Relaxed crystal structures

Zr3In (Pm-3m), relaxed in r2SCAN:
{"group": "Pm-3m", "cell": {"a": 4.465}, "sites": [["Zr", "3c", 0, 0.5, 0.5], ["In", "1a", 0, 0, 0]]}

Zr2Co (I4/mcm), relaxed in r2SCAN:
{"group": "I4/mcm", "cell": {"a": 6.318, "c": 5.598}, "sites": [["Zr", "8h", 0.1752, 0.6752, 0], ["Co", "4a", 0, 0, 0.25]]}

ZrMo2 (Fd-3m), relaxed in r2SCAN:
{"group": "Fd-3m", "origin": 2, "cell": {"a": 7.597}, "sites": [["Zr", "8a", 0.125, 0.125, 0.125], ["Mo", "16d", 0.5, 0.5, 0.5]]}

ZrTc2 (Fd-3m), relaxed in r2SCAN:
{"group": "Fd-3m", "origin": 2, "cell": {"a": 7.416}, "sites": [["Zr", "8a", 0.125, 0.125, 0.125], ["Tc", "16d", 0.5, 0.5, 0.5]]}

ZrNb2 (P-3m1), relaxed in r2SCAN:
{"group": "P-3m1", "cell": {"a": 4.73, "c": 3.024}, "sites": [["Zr", "1a", 0, 0, 0], ["Nb", "2d", "1/3", "2/3", 0.3754]]}

ZrNb2 (Fd-3m), relaxed in r2SCAN:
{"group": "Fd-3m", "origin": 2, "cell": {"a": 7.848}, "sites": [["Zr", "8a", 0.125, 0.125, 0.125], ["Nb", "16d", 0.5, 0.5, 0.5]]}

Zr2Nb3Mo (R-3m), relaxed in r2SCAN:
{"group": "R-3m", "cell": {"a": 5.612, "c": 12.987}, "sites": [["Zr", "6c", 0, 0, 0.3744], ["Nb", "9d", 0.5, 0, 0.5], ["Mo", "3a", 0, 0, 0]]}

Zr2MoTc3 (R-3m), relaxed in r2SCAN:
{"group": "R-3m", "cell": {"a": 5.371, "c": 12.467}, "sites": [["Zr", "6c", 0, 0, 0.374], ["Tc", "9d", 0.5, 0, 0.5], ["Mo", "3a", 0, 0, 0]]}

ZrTc2 (I41/amd), relaxed in r2SCAN:
{"group": "I4_1/amd", "origin": 2, "cell": {"a": 5.296, "c": 7.272}, "sites": [["Zr", "4a", 0, 0.75, 0.125], ["Tc", "8d", 0, 0, 0.5]]}

Zr2Tc3Co (R-3m), relaxed in r2SCAN:
{"group": "R-3m", "cell": {"a": 5.131, "c": 12.87}, "sites": [["Zr", "6c", 0, 0, 0.3761], ["Tc", "9d", 0.5, 0, 0.5], ["Co", "3a", 0, 0, 0]]}

Zr2Tc3Co (R-3m), no spin, relaxed in r2SCAN:
{"group": "R-3m", "cell": {"a": 5.086, "c": 12.978}, "sites": [["Zr", "6c", 0, 0, 0.3764], ["Tc", "9d", 0.5, 0, 0.5], ["Co", "3a", 0, 0, 0]]}

ZrW2 (Fd-3m), relaxed in r2SCAN:
{"group": "Fd-3m", "origin": 2, "cell": {"a": 7.632}, "sites": [["Zr", "8a", 0.125, 0.125, 0.125], ["W", "16d", 0.5, 0.5, 0.5]]}
